Relaxed structures: Fd-3m Gd2Ti2O7(100) on F-43m LiZnN(100)

1 cell of Gd2Ti2O7(100) on 4 of LiZnN(100), with [01-1] along [01-1]; the film is strained by −4.1% and −4.1% in the plane and +2.9% along its normal. The learned potential PET-MAD placed the film on the substrate, for up to three pairs of terminations. DFT then relaxed up to 6 Å on each side of the interface, with the rest of the substrate held and the rest of the film rigid, and the same atoms of each slab alone.

The interface (16 Gd, 36 Li, 36 N, 56 O, 16 Ti and 36 Zn atoms), relaxed in r2SCAN+rVV10:
196
Lattice="0 6.8727 0 -6.8727 0 0 0 0 57.6" pbc="T T F"
Li -2.584 1.721 6.894
Li -2.584 5.157 6.894
Zn -6.837 3.434 7.171
Zn -6.837 6.87 7.171
N -1.731 0.001 7.764
N -1.731 3.438 7.764
N -5.161 0.001 7.93
N -5.161 3.437 7.93
Li -3.397 0.001 8.844
Li -3.397 3.438 8.844
Zn -5.077 1.72 8.915
Zn -5.077 5.156 8.915
Zn -1.603 1.719 9.098
Zn -1.603 5.155 9.098
Li -6.679 0.001 9.415
Li -6.679 3.437 9.415
N -3.39 1.719 10.228
N -3.39 5.155 10.228
N -6.864 1.719 10.372
N -6.864 5.156 10.372
Zn -3.425 0 11.427
Zn -3.425 3.436 11.427
Li -5.137 1.718 11.453
Li -1.724 1.718 11.511
Li -5.137 5.154 11.453
Li -1.724 5.154 11.511
Zn -0.004 0 11.625
Zn -0.004 3.436 11.625
N -5.154 0 12.727
N -1.718 0 12.727
N -5.154 3.436 12.727
N -1.718 3.436 12.727
Li -3.436 0 13.942
Li 0 0 13.942
Zn -5.154 1.718 13.942
Zn -1.718 1.718 13.942
Li -3.436 3.436 13.942
Li 0 3.436 13.942
Zn -5.154 5.154 13.942
Zn -1.718 5.154 13.942
N -3.436 1.718 15.157
N 0 1.718 15.157
N -3.436 5.154 15.157
N 0 5.154 15.157
Zn -3.436 0 16.372
Zn 0 0 16.372
Li -5.154 1.718 16.372
Li -1.718 1.718 16.372
Zn -3.436 3.436 16.372
Zn 0 3.436 16.372
Li -5.154 5.154 16.372
Li -1.718 5.154 16.372
N -5.154 0 17.587
N -1.718 0 17.587
N -5.154 3.436 17.587
N -1.718 3.436 17.587
Li -3.436 0 18.802
Li 0 0 18.802
Zn -5.154 1.718 18.802
Zn -1.718 1.718 18.802
Li -3.436 3.436 18.802
Li 0 3.436 18.802
Zn -5.154 5.154 18.802
Zn -1.718 5.154 18.802
N -3.436 1.718 20.017
N 0 1.718 20.017
N -3.436 5.154 20.017
N 0 5.154 20.017
Zn -3.436 0 21.232
Zn 0 0 21.232
Li -5.154 1.718 21.232
Li -1.718 1.718 21.232
Zn -3.436 3.436 21.232
Zn 0 3.436 21.232
Li -5.154 5.154 21.232
Li -1.718 5.154 21.232
N -5.154 0 22.447
N -1.718 0 22.447
N -5.154 3.436 22.447
N -1.718 3.436 22.447
Li -3.442 0.005 23.594
Zn -1.691 1.707 23.642
Li -3.428 3.43 23.578
Zn -1.726 5.163 23.62
Li -0.01 3.44 23.673
Zn -5.167 5.149 23.682
Li -6.865 6.866 23.675
Zn -5.172 1.718 23.776
N -3.385 1.703 24.813
N -3.453 5.148 24.806
N -0.022 1.705 24.941
N -0.042 5.156 24.895
Zn -3.621 3.358 25.916
Zn -3.535 0.033 25.967
Li -1.73 1.759 26.046
Li -1.864 5.078 25.957
Zn -6.809 3.464 26.118
Zn -0.062 6.836 26.128
Li -5.122 5.151 26.257
Li -5.405 1.681 26.795
N -5.053 3.518 27.19
N -1.905 6.87 27.225
N -5.082 6.692 27.332
N -1.7 3.518 27.462
O -6.703 1.555 28.181
Zn -1.398 5.29 28.203
Zn -1.733 1.661 28.421
Li -3.5 3.646 28.376
Li -3.47 6.568 28.39
Ti -5.821 0.159 29.013
Gd -6.16 3.451 29.124
O -0.122 5.684 29.744
O -4.223 6.684 30.041
O -4.15 3.618 30.126
O -1.927 1.297 30.349
O -5.995 1.557 30.503
O -0.768 3.619 31.019
Gd -3.903 1.746 31.363
Ti -0.646 1.811 31.606
Gd -3.935 5.13 31.683
Ti -0.52 5.303 31.71
O -0.573 0.132 32.565
O -5.962 4.988 32.749
O -1.987 5.02 32.847
O -4.012 0.129 32.866
O -2.03 2.169 32.944
O -6.096 2.206 33.006
O -4.005 3.623 33.472
Gd -5.717 0.199 34.201
Gd -2.323 0.175 34.231
Ti -5.725 3.516 34.242
Ti -2.291 3.553 34.243
O -0.575 3.6 35.07
O -0.576 0.163 35.532
O -5.417 2.194 35.532
O -2.606 2.194 35.532
O -5.417 5.005 35.532
O -2.607 5.005 35.532
O -4.012 0.163 35.994
Ti -4.012 1.882 36.834
Gd -0.575 1.881 36.835
Ti -4.012 5.317 36.835
Gd -0.575 5.318 36.835
O -4.012 3.599 37.676
O -5.417 1.568 38.138
O -2.607 1.568 38.137
O -0.576 3.6 38.138
O -5.417 5.63 38.139
O -2.606 5.63 38.138
O -0.575 0.163 38.6
Ti -5.729 0.163 39.441
Ti -2.294 0.163 39.441
Gd -5.73 3.599 39.441
Gd -2.294 3.599 39.441
O -4.012 0.163 40.283
O -6.043 1.568 40.744
O -1.98 1.568 40.744
O -4.012 3.6 40.744
O -6.043 5.631 40.744
O -1.981 5.63 40.744
O -0.576 3.599 41.207
Gd -4.012 1.881 42.047
Ti -0.575 1.881 42.047
Gd -4.012 5.318 42.048
Ti -0.575 5.318 42.047
O -0.576 0.163 42.889
O -4.012 0.163 43.351
O -6.043 2.194 43.351
O -1.98 2.194 43.351
O -6.043 5.004 43.35
O -1.98 5.004 43.35
O -4.011 3.6 43.813
Gd -5.756 0.201 44.641
Gd -2.25 0.153 44.638
Ti -5.749 3.636 44.619
Ti -2.302 3.71 44.66
O -0.571 3.525 45.361
O -2.637 5.059 45.832
O -5.54 5.094 45.908
O -0.577 0.271 46.009
O -3.957 0.304 46.144
O -5.443 2.271 46.13
O -2.534 2.313 46.216
Ti -4.158 5.505 47.118
Ti -3.954 1.941 47.226
Gd -0.514 2.136 47.226
Gd -0.355 5.591 47.556
O -4.192 3.725 47.898
O -2.561 5.785 48.275
O -5.259 6.279 48.268
O -0.863 3.724 48.638
O -0.734 0.6 48.923
O -3.333 1.687 49.089
Ti -2.341 0.158 49.58
Gd -2.743 3.956 49.551
O -2.524 5.772 50.831

The strained slab of Fd-3m Gd2Ti2O7(100) alone (16 Gd, 56 O and 16 Ti atoms), relaxed in r2SCAN+rVV10:
88
Lattice="0 6.8727 0 -6.8727 0 0 0 0 35.84" pbc="T T F"
O -6.049 1.368 6.469
Ti -5.821 0.157 7.747
Gd -6.268 3.227 7.722
O -6.767 5.498 8.295
O -4.176 6.624 8.337
O -4.347 3.466 8.594
O -6.014 1.413 9.05
O -1.782 0.81 9.077
O -0.836 3.453 9.431
Gd -3.765 1.602 9.707
Gd -4.001 5.046 10.064
Ti -0.565 5.249 10.127
Ti -0.719 1.675 10.227
O -6.017 4.848 11.136
O -2.053 4.922 11.237
O -0.538 6.867 11.2
O -4.063 0.053 11.267
O -2.117 2.088 11.424
O -6.131 2.13 11.515
O -4.044 3.628 11.979
Gd -2.356 0.086 12.679
Gd -5.708 0.158 12.713
Ti -5.771 3.474 12.698
Ti -2.35 3.53 12.733
O -0.614 3.563 13.544
O -0.614 0.127 14.006
O -5.456 2.158 14.005
O -2.645 2.158 14.005
O -5.456 4.968 14.005
O -2.646 4.968 14.005
O -4.051 0.127 14.468
Ti -4.051 1.845 15.308
Gd -0.614 1.845 15.309
Ti -4.051 5.281 15.308
Gd -0.614 5.281 15.309
O -4.051 3.563 16.15
O -5.455 1.532 16.611
O -2.646 1.532 16.611
O -0.615 3.563 16.612
O -5.455 5.594 16.612
O -2.645 5.594 16.612
O -0.614 0.127 17.074
Ti -5.768 0.127 17.914
Ti -2.333 0.127 17.915
Gd -5.769 3.563 17.915
Gd -2.333 3.563 17.915
O -4.05 0.127 18.756
O -6.082 1.532 19.218
O -2.019 1.532 19.218
O -4.051 3.563 19.218
O -6.082 5.594 19.218
O -2.02 5.594 19.218
O -0.614 3.563 19.68
Gd -4.05 1.845 20.521
Ti -0.614 1.845 20.521
Gd -4.051 5.281 20.521
Ti -0.614 5.282 20.52
O -0.615 0.127 21.363
O -4.051 0.127 21.825
O -6.082 2.158 21.824
O -2.019 2.157 21.825
O -6.082 4.968 21.824
O -2.019 4.968 21.824
O -4.05 3.563 22.287
Gd -2.289 0.117 23.111
Gd -5.795 0.165 23.115
Ti -5.788 3.599 23.093
Ti -2.34 3.673 23.134
O -0.61 3.488 23.835
O -2.676 5.023 24.305
O -5.579 5.058 24.381
O -0.616 0.235 24.483
O -3.996 0.268 24.618
O -5.482 2.235 24.604
O -2.573 2.277 24.69
Ti -4.197 5.469 25.592
Ti -3.993 1.905 25.699
Gd -0.552 2.099 25.7
Gd -0.394 5.555 26.029
O -4.231 3.689 26.372
O -2.6 5.749 26.748
O -5.298 6.242 26.742
O -0.902 3.688 27.112
O -0.773 0.563 27.397
O -3.372 1.65 27.563
Gd -2.781 3.92 28.024
Ti -2.38 0.122 28.053
O -2.563 5.736 29.305

The interface (16 Gd, 36 Li, 36 N, 56 O, 16 Ti and 36 Zn atoms), relaxed in r2SCAN+rVV10:
196
Lattice="0 6.8727 0 -6.8727 0 0 0 0 60.48" pbc="T T F"
Li -2.584 1.721 7.552
Li -2.584 5.157 7.552
Zn -6.837 3.434 7.829
Zn -6.837 6.87 7.829
N -1.731 0.001 8.422
N -1.731 3.438 8.422
N -5.161 0.001 8.588
N -5.161 3.437 8.588
Li -3.397 0.001 9.502
Li -3.397 3.438 9.502
Zn -5.077 1.72 9.573
Zn -5.077 5.156 9.573
Zn -1.603 1.719 9.756
Zn -1.603 5.155 9.756
Li -6.679 0.001 10.073
Li -6.679 3.437 10.073
N -3.39 1.719 10.886
N -3.39 5.155 10.886
N -6.864 1.719 11.03
N -6.864 5.156 11.03
Zn -3.425 0 12.085
Li -5.137 1.718 12.111
Zn -3.425 3.436 12.085
Li -5.137 5.154 12.111
Li -1.724 1.718 12.169
Li -1.724 5.154 12.169
Zn -0.004 0 12.283
Zn -0.004 3.436 12.283
N -5.154 0 13.385
N -1.718 0 13.385
N -5.154 3.436 13.385
N -1.718 3.436 13.385
Li -3.436 0 14.6
Li 0 0 14.6
Zn -5.154 1.718 14.6
Zn -1.718 1.718 14.6
Li -3.436 3.436 14.6
Li 0 3.436 14.6
Zn -5.154 5.154 14.6
Zn -1.718 5.154 14.6
N -3.436 1.718 15.815
N 0 1.718 15.815
N -3.436 5.154 15.815
N 0 5.154 15.815
Zn -3.436 0 17.03
Zn 0 0 17.03
Li -5.154 1.718 17.03
Li -1.718 1.718 17.03
Zn -3.436 3.436 17.03
Zn 0 3.436 17.03
Li -5.154 5.154 17.03
Li -1.718 5.154 17.03
N -5.154 0 18.245
N -1.718 0 18.245
N -5.154 3.436 18.245
N -1.718 3.436 18.245
Li -3.436 0 19.46
Li 0 0 19.46
Zn -5.154 1.718 19.46
Zn -1.718 1.718 19.46
Li -3.436 3.436 19.46
Li 0 3.436 19.46
Zn -5.154 5.154 19.46
Zn -1.718 5.154 19.46
N -3.436 1.718 20.675
N 0 1.718 20.675
N -3.436 5.154 20.675
N 0 5.154 20.675
Zn -3.436 0 21.89
Zn 0 0 21.89
Li -5.154 1.718 21.89
Li -1.718 1.718 21.89
Zn -3.436 3.436 21.89
Zn 0 3.436 21.89
Li -5.154 5.154 21.89
Li -1.718 5.154 21.89
N -5.154 0 23.104
N -1.718 0 23.104
N -5.154 3.436 23.104
N -1.718 3.436 23.104
Zn -5.162 1.703 24.301
Zn -1.697 1.716 24.271
Zn -5.16 5.171 24.3
Zn -1.698 5.159 24.272
Li -6.854 3.438 24.397
Li -3.441 3.435 24.366
Li -3.418 6.871 24.405
Li -6.871 0 24.529
N -6.868 1.716 25.52
N -3.42 1.68 25.532
N -6.867 5.161 25.536
N -3.421 5.176 25.531
Li -1.654 1.583 26.547
Li -1.67 5.235 26.55
Li -5.189 1.75 26.634
Li -5.171 5.073 26.627
Zn -3.423 3.41 26.806
Zn -0.001 3.42 26.868
Zn -3.538 6.855 26.946
Zn -6.749 6.826 27.254
N -5.142 3.417 27.717
N -1.702 3.424 27.908
N -1.736 6.857 28.019
N -5.077 6.855 28.283
Zn -1.998 1.741 28.829
Li -4.935 1.916 28.808
Li -4.933 4.921 28.807
Zn -2.002 5.104 28.832
O -3.507 1.935 30.096
O -3.509 4.903 30.097
Gd -4.331 6.856 30.928
Ti -3.578 3.419 31.192
O -2.103 3.419 32.221
O -2.576 6.856 32.294
O -4.512 2.087 32.406
O -4.512 4.751 32.407
O -6.076 6.856 32.795
Gd -2.497 1.648 33.661
Ti -5.787 1.657 33.68
Ti -5.787 5.181 33.68
Gd -2.498 5.19 33.661
O -6.427 3.419 33.842
O -0.424 1.377 34.945
O -0.424 5.462 34.946
O -4.539 1.508 35.008
O -2.471 3.419 35.012
O -4.539 5.331 35.008
O -2.506 6.856 35.449
Gd -0.652 3.419 36.132
Ti -4.187 6.856 36.345
Ti -0.758 6.856 36.285
Gd -4.015 3.419 36.477
O -5.89 6.856 37.137
O -3.859 1.388 37.599
O -1.049 1.388 37.599
O -5.89 3.419 37.599
O -3.859 5.45 37.599
O -1.048 5.45 37.599
O -2.454 3.419 38.061
Gd -5.89 1.701 38.902
Ti -2.454 1.701 38.902
Gd -5.89 5.138 38.902
Ti -2.454 5.138 38.901
O -2.454 6.855 39.743
O -3.859 2.013 40.206
O -1.048 2.014 40.205
O -3.858 4.824 40.205
O -1.049 4.824 40.205
O -5.89 6.856 40.206
O -5.89 3.419 40.668
Ti -4.171 3.419 41.508
Ti -0.736 3.419 41.508
Gd -4.172 6.855 41.509
Gd -0.736 6.855 41.509
O -2.454 3.419 42.35
O -4.485 2.014 42.811
O -0.423 2.014 42.811
O -4.485 4.824 42.811
O -0.422 4.824 42.811
O -2.454 6.856 42.812
O -5.89 6.856 43.274
Ti -5.89 1.701 44.114
Gd -2.454 1.701 44.115
Ti -5.89 5.137 44.114
Gd -2.454 5.137 44.115
O -5.89 3.419 44.956
O -4.485 1.388 45.417
O -0.422 1.388 45.417
O -2.454 3.419 45.418
O -4.485 5.45 45.418
O -0.422 5.45 45.418
O -2.453 6.856 45.88
Ti -0.707 6.856 46.599
Gd -0.713 3.419 46.688
Gd -4.167 3.42 46.761
Ti -4.185 6.856 46.792
O -5.911 6.855 47.48
O -1.013 1.394 47.961
O -5.916 3.419 47.963
O -1.012 5.444 47.961
O -3.91 1.391 48.117
O -3.908 5.448 48.115
O -2.525 3.419 48.485
Ti -2.267 1.645 49.223
Ti -2.265 5.189 49.222
Gd -5.905 5.148 49.349
Gd -5.907 1.694 49.35
O -2.565 6.854 50.135
O -1.083 2.128 50.489
O -1.08 4.708 50.488
O -5.983 6.855 50.609
O -5.539 3.42 50.742
Ti -0.182 3.417 51.917
Gd -0.772 6.854 51.913
O -0.309 1.913 52.876
O -0.317 4.922 52.876

The strained slab of Fd-3m Gd2Ti2O7(100) alone (16 Gd, 56 O and 16 Ti atoms), relaxed in r2SCAN+rVV10:
88
Lattice="0 6.8727 0 -6.8727 0 0 0 0 35.84" pbc="T T F"
O -3.698 1.926 6.465
O -3.698 4.909 6.466
Ti -3.584 3.417 7.433
Gd -4.189 6.854 7.414
O -2.084 3.417 8.594
O -2.482 6.853 8.721
O -4.445 2.083 8.898
O -4.445 4.75 8.897
O -6.027 6.853 9.251
Gd -2.425 1.698 10.017
Gd -2.425 5.135 10.016
Ti -5.711 1.657 10.11
Ti -5.711 5.177 10.109
O -6.385 3.417 10.304
O -0.383 1.369 11.385
O -2.424 3.417 11.438
O -0.383 5.465 11.385
O -4.5 1.496 11.479
O -4.5 5.337 11.479
O -2.469 6.853 11.91
Gd -0.6 3.417 12.545
Ti -0.715 6.853 12.677
Ti -4.137 6.853 12.774
Gd -3.97 3.416 12.89
O -5.844 6.853 13.566
O -3.813 1.385 14.028
O -1.002 1.385 14.028
O -5.844 3.417 14.028
O -3.813 5.447 14.028
O -1.002 5.448 14.028
O -2.408 3.416 14.49
Gd -5.844 1.698 15.331
Ti -2.408 1.698 15.331
Gd -5.844 5.135 15.331
Ti -2.408 5.135 15.33
O -2.408 6.853 16.172
O -3.812 2.011 16.634
O -1.002 2.011 16.634
O -3.812 4.821 16.634
O -1.002 4.821 16.633
O -5.844 6.853 16.634
O -5.844 3.417 17.096
Ti -4.125 3.416 17.936
Ti -0.69 3.416 17.937
Gd -4.126 6.852 17.937
Gd -0.69 6.853 17.937
O -2.407 3.417 18.779
O -4.439 2.011 19.24
O -0.377 2.011 19.24
O -4.439 4.822 19.24
O -0.376 4.822 19.24
O -2.408 6.853 19.24
O -5.844 6.853 19.703
Ti -5.844 1.699 20.543
Gd -2.408 1.698 20.544
Ti -5.844 5.134 20.543
Gd -2.407 5.135 20.543
O -5.844 3.416 21.385
O -4.439 1.385 21.846
O -0.376 1.385 21.846
O -2.408 3.417 21.847
O -4.439 5.447 21.846
O -0.376 5.447 21.847
O -2.407 6.853 22.309
Ti -0.66 6.853 23.027
Gd -0.667 3.416 23.117
Gd -4.121 3.417 23.19
Ti -4.139 6.853 23.221
O -5.865 6.852 23.909
O -0.967 1.391 24.39
O -5.87 3.416 24.392
O -0.966 5.442 24.389
O -3.864 1.388 24.546
O -3.862 5.445 24.544
O -2.479 3.416 24.913
Ti -2.221 1.642 25.652
Ti -2.219 5.186 25.651
Gd -5.861 1.691 25.779
Gd -5.859 5.145 25.778
O -2.519 6.851 26.563
O -1.037 2.126 26.918
O -1.034 4.705 26.917
O -5.937 6.853 27.038
O -5.493 3.417 27.171
Ti -0.136 3.414 28.346
Gd -0.726 6.851 28.342
O -0.263 1.91 29.305
O -0.271 4.919 29.305
